Relaxed structures: In0.8125Ga0.1875As/AlAs0.6875Sb0.3125 on In0.375Ga0.625As(001)

Each layer is strained to the substrate's lattice, and an alloy is one quasirandom cell.

Bulk In0.8125Ga0.1875As, strained in its (001) plane (In0.8125Ga0.1875As), relaxed in r2SCAN+rVV10:
{"group": "C2", "cell": {"a": 11.628, "b": 11.628, "c": 12.408, "beta": 90.0}, "sites": [["As", "4c", 0.1137, 0.6246, 0.8752], ["As", "4c", 0.119, 0.6193, 0.3673], ["As", "4c", 0.1193, 0.381, 0.1324], ["As", "4c", 0.1198, 0.3822, 0.6347], ["As", "4c", 0.1199, 0.8678, 0.1151], ["As", "4c", 0.125, 0.1256, 0.8772], ["As", "4c", 0.1255, 0.8745, 0.6228], ["As", "4c", 0.1259, 0.1251, 0.3751], ["Ga", "2a", 0, 0.7445, 0], ["Ga", "4c", 0, 0.5025, 0.7525], ["In", "2a", 0, 0.2552, 0], ["In", "2b", 0, 0.2554, 0.5], ["In", "2b", 0, 0.7452, 0.5], ["In", "4c", 0.0008, 0.9972, 0.2475], ["In", "4c", 0.2452, 0.5004, 0.5003], ["In", "4c", 0.2458, 0.4997, 0.0001], ["In", "4c", 0.2477, 0.7496, 0.752], ["In", "4c", 0.248, 0.7505, 0.2474]]}

A superlattice of the two layers (24 Al, 42 As, 5 Ga, 19 In and 6 Sb atoms), relaxed in r2SCAN:
96
Lattice="8.2222 0 0 0 8.2222 0 0 0 36.078" pbc="T T T"
Ga 4.109 4.147 0.74
In 4.135 8.19 0.696
In 8.218 4.131 0.774
In 8.187 8.197 0.763
As 2.162 4.121 2.211
As 6.059 4.206 2.27
As 2.078 8.22 2.284
As 6.129 8.114 2.388
In 2.107 2.085 3.835
In 6.122 2.086 3.827
In 2.089 6.144 3.847
Ga 6.115 6.122 3.838
As 8.117 6.151 5.277
As 0.003 2.056 5.361
As 4.199 6.074 5.406
As 4.116 2.147 5.494
Ga 4.13 4.128 6.931
In 8.21 4.125 6.927
In 4.126 8.201 6.946
In 8.202 8.195 6.932
As 2.157 4.126 8.407
As 6.07 4.112 8.429
As 2.061 8.216 8.532
As 6.158 0 8.555
In 2.103 2.1 10.094
In 6.129 2.097 10.092
In 2.102 6.129 10.091
In 6.126 6.127 10.088
As 8.214 2.068 11.645
As 8.22 6.151 11.62
As 4.132 2.153 11.782
As 4.119 6.075 11.757
In 8.188 4.125 13.241
In 8.197 8.205 13.227
Ga 4.143 4.131 13.254
In 4.13 8.21 13.271
As 2.149 4.114 14.667
As 2.039 0.005 14.809
As 6.076 4.2 14.808
As 6.176 8.122 14.902
In 2.075 2.115 16.327
In 2.067 6.116 16.325
In 6.15 2.074 16.359
Ga 6.149 6.138 16.36
As 8.143 6.117 17.845
As 0.016 2.1 17.94
As 4.185 6.137 17.873
As 4.096 2.083 17.973
Al 0.069 8.2 19.196
Al 4.036 8.2 19.229
Al 4.123 4.133 19.341
Al 8.207 4.131 19.339
As 2.056 4.138 20.724
As 2.048 8.193 20.668
Sb 6.171 8.214 20.743
As 6.164 4.122 20.767
Al 2.053 2.036 22.073
Al 2.061 6.185 22.129
Al 6.165 2.149 22.23
Al 6.16 6.076 22.26
As 0.045 2.051 23.538
As 4.062 2.05 23.543
As 0.04 6.175 23.566
As 4.069 6.174 23.606
Al 0.11 4.106 24.906
Al 3.993 4.084 24.944
Al 0.014 0.009 24.967
Al 4.098 0.031 25.002
As 2.037 0.025 26.402
As 6.188 0.037 26.387
As 2.03 4.083 26.409
Sb 6.183 4.09 26.418
Al 2.045 6.157 27.746
Al 1.964 2.062 27.847
Al 6.172 6.291 27.861
Al 6.28 1.948 27.961
As 0.052 2.046 29.424
Sb 4.082 2.051 29.408
Sb 0.041 6.178 29.431
Sb 4.067 6.164 29.415
Al 0.133 0.105 30.946
Al 3.963 0.004 31.01
Al 0.012 4.01 30.951
Al 4.11 4.097 31.047
Sb 6.165 0.018 32.428
As 2.035 4.08 32.415
As 6.195 4.081 32.392
As 2.042 0.029 32.516
Al 2.045 6.129 33.829
Al 2.068 2.093 33.907
Al 6.153 2.167 33.934
Al 6.177 6.045 33.878
As 4.102 6.047 35.236
As 0.01 6.147 35.21
As 8.217 2.069 35.26
As 4.116 2.176 35.327
